Relaxed crystal structures

HgTiO3 (R-3), relaxed in r2SCAN:
{"group": "R-3", "cell": {"a": 5.3, "c": 15.246}, "sites": [["Hg", "6c", 0, 0, 0.3688], ["Ti", "6c", 0, 0, 0.1521], ["O", "18f", 0.3233, 0.0521, 0.2385]]}

HgTiO3 (P21/c), relaxed in r2SCAN:
{"group": "P2_1/c", "cell": {"a": 6.302, "b": 9.123, "c": 5.352, "beta": 115.32}, "sites": [["Hg", "4e", 0.5183, 0.909, 0.7397], ["Ti", "4e", 1.0097, 0.327, 0.004], ["O", "4e", 0.2065, 0.9949, 0.6957], ["O", "4e", 0.2165, 0.1951, 0.2944], ["O", "4e", 0.1564, 0.8035, 0.2755]]}

HgTiO3 (P-1), relaxed in r2SCAN:
{"group": "P-1", "cell": {"a": 5.241, "b": 5.434, "c": 5.952, "alpha": 116.18, "beta": 72.24, "gamma": 120.97}, "sites": [["Hg", "2i", 0.8813, 0.1639, 0.422], ["Ti", "2i", 0.3533, 0.6508, -0.0301], ["O", "2i", 0.3508, 0.4685, 0.1977], ["O", "2i", 0.6034, 0.072, 0.1845], ["O", "2i", -0.0266, 0.6908, 0.2253]]}

Hg2Ti3O8 (C2/c), relaxed in r2SCAN:
{"group": "C2/c", "cell": {"a": 10.404, "b": 5.999, "c": 11.049, "beta": 106.29}, "sites": [["Hg", "8f", 0.0755, 0.2228, 0.4688], ["Ti", "4e", 0, 0.7112, 0.25], ["Ti", "8f", 0.7578, 0.445, 0.2659], ["O", "8f", 0.2119, 0.2006, 0.348], ["O", "8f", 0.9399, 0.4719, 0.3479], ["O", "8f", 0.9396, 0.9263, 0.3509], ["O", "8f", 0.6938, 0.201, 0.3437]]}

Ti2SnO6 (P-31m), relaxed in HSEsol:
{"group": "P-31m", "cell": {"a": 4.965, "c": 4.403}, "sites": [["Sn", "1a", 0, 0, 0], ["Ti", "2d", "1/3", "2/3", 0.5], ["O", "6k", 0.3438, 0, 0.2648]]}

HgTiO3 (C2/m), relaxed in r2SCAN:
{"group": "C2/m", "cell": {"a": 9.451, "b": 8.164, "c": 6.876, "beta": 93.41}, "sites": [["Hg", "4g", 0, 0.2912, 0], ["Hg", "4i", 0.7496, 0, 0.2249], ["Ti", "4h", 0, 0.2935, 0.5], ["Ti", "4i", 0.2364, 0, 0.2846], ["O", "8j", 0.1252, 0.163, 0.3856], ["O", "8j", 0.391, 0.1795, 0.2421], ["O", "4i", 0.1622, 0, 0.0306], ["O", "4i", 0.3692, 0, 0.5418]]}

HgTiO3 (C2/m), relaxed in HSEsol:
{"group": "C2/m", "cell": {"a": 9.361, "b": 8.064, "c": 6.808, "beta": 93.25}, "sites": [["Hg", "4g", 0, 0.2884, 0], ["Hg", "4i", 0.7501, 0, 0.226], ["Ti", "4h", 0, 0.2938, 0.5], ["Ti", "4i", 0.2376, 0, 0.2841], ["O", "8j", 0.1255, 0.1631, 0.3853], ["O", "8j", 0.3916, 0.1797, 0.2419], ["O", "4i", 0.163, 0, 0.0301], ["O", "4i", 0.3692, 0, 0.5416]]}

HgTiO3 (C2/c), relaxed in r2SCAN:
{"group": "C2/c", "cell": {"a": 9.026, "b": 5.486, "c": 11.062, "beta": 86.58}, "sites": [["Hg", "8f", 0.6823, 0.6371, 0.2264], ["Ti", "8f", 0.0725, 0.7283, 0.0113], ["O", "8f", 0.9356, 0.5462, 0.0989], ["O", "8f", 0.7408, 0.1655, 0.1056], ["O", "8f", 0.5565, 0.5649, 0.0872]]}

HgTiO3 (P21/c), relaxed in r2SCAN:
{"group": "P2_1/c", "cell": {"a": 5.708, "b": 9.14, "c": 5.275, "beta": 94.36}, "sites": [["Hg", "4e", 0.4607, 0.899, 0.2379], ["Ti", "4e", 1.0178, 0.3276, 0.9572], ["O", "4e", 0.1806, 0.9881, 0.3961], ["O", "4e", 0.2275, 0.1986, 0.7982], ["O", "4e", 0.1618, 0.8049, 0.85]]}
